Relaxed crystal structures

Cs2NaCeI6 (Fm-3m), relaxed in r2SCAN+rVV10:
{"group": "Fm-3m", "cell": {"a": 12.302}, "sites": [["Cs", "8c", 0.25, 0.25, 0.25], ["Na", "4a", 0, 0, 0], ["Ce", "4b", 0.5, 0.5, 0.5], ["I", "24e", 0.2484, 0, 0]]}

Cs2NaCeBr6 (Fm-3m), relaxed in r2SCAN+rVV10:
{"group": "Fm-3m", "cell": {"a": 11.414}, "sites": [["Cs", "8c", 0.25, 0.25, 0.25], ["Na", "4a", 0, 0, 0], ["Ce", "4b", 0.5, 0.5, 0.5], ["Br", "24e", 0.2482, 0, 0]]}

Cs2LiCeBr6 (Fm-3m), relaxed in r2SCAN+rVV10:
{"group": "Fm-3m", "cell": {"a": 11.143}, "sites": [["Cs", "8c", 0.25, 0.25, 0.25], ["Li", "4a", 0, 0, 0], ["Ce", "4b", 0.5, 0.5, 0.5], ["Br", "24e", 0.2419, 0, 0]]}

Cs2AlIO6 (Fm-3m), relaxed in r2SCAN+rVV10:
{"group": "Fm-3m", "cell": {"a": 8.091}, "sites": [["Cs", "8c", 0.25, 0.25, 0.25], ["Al", "4a", 0, 0, 0], ["I", "4b", 0.5, 0.5, 0.5], ["O", "24e", 0.2592, 0, 0]]}

Cs2LiThBr6 (R-3m), relaxed in r2SCAN+rVV10:
{"group": "R-3m", "cell": {"a": 8.084, "c": 18.405}, "sites": [["Cs", "6c", 0, 0, 0.2559], ["Li", "3a", 0, 0, 0], ["Th", "3b", 0, 0, 0.5], ["Br", "18h", 0.1566, 0.8434, 0.0849]]}

Cs2UHfTe6 (Fm-3m), relaxed in r2SCAN+rVV10:
{"group": "Fm-3m", "cell": {"a": 11.521}, "sites": [["Cs", "8c", 0.25, 0.25, 0.25], ["Hf", "4a", 0, 0, 0], ["U", "4b", 0.5, 0.5, 0.5], ["Te", "24e", 0.2459, 0, 0]]}

Cs2PaTaTe6 (Fm-3m), relaxed in r2SCAN+rVV10:
{"group": "Fm-3m", "cell": {"a": 11.408}, "sites": [["Cs", "8c", 0.25, 0.25, 0.25], ["Ta", "4a", 0, 0, 0], ["Pa", "4b", 0.5, 0.5, 0.5], ["Te", "24e", 0.2422, 0, 0]]}

Cs2LiLaBr6 (R-3m), relaxed in r2SCAN+rVV10:
{"group": "R-3m", "cell": {"a": 7.856, "c": 39.668}, "sites": [["Cs", "6c", 0, 0, 0.1245], ["Cs", "6c", 0, 0, 0.2899], ["Li", "6c", 0, 0, 0.4119], ["La", "3a", 0, 0, 0], ["La", "3b", 0, 0, 0.5], ["Br", "18h", 0.169, 0.831, 0.4551], ["Br", "18h", 0.1608, 0.8392, 0.624]]}

Cs2LiLaBr6 (P-3m1), relaxed in r2SCAN+rVV10:
{"group": "P-3m1", "cell": {"a": 7.741, "c": 6.831}, "sites": [["Cs", "2d", "1/3", "2/3", 0.7286], ["Li", "1b", 0, 0, 0.5], ["La", "1a", 0, 0, 0], ["Br", "6i", 0.1692, 0.8308, 0.2664]]}
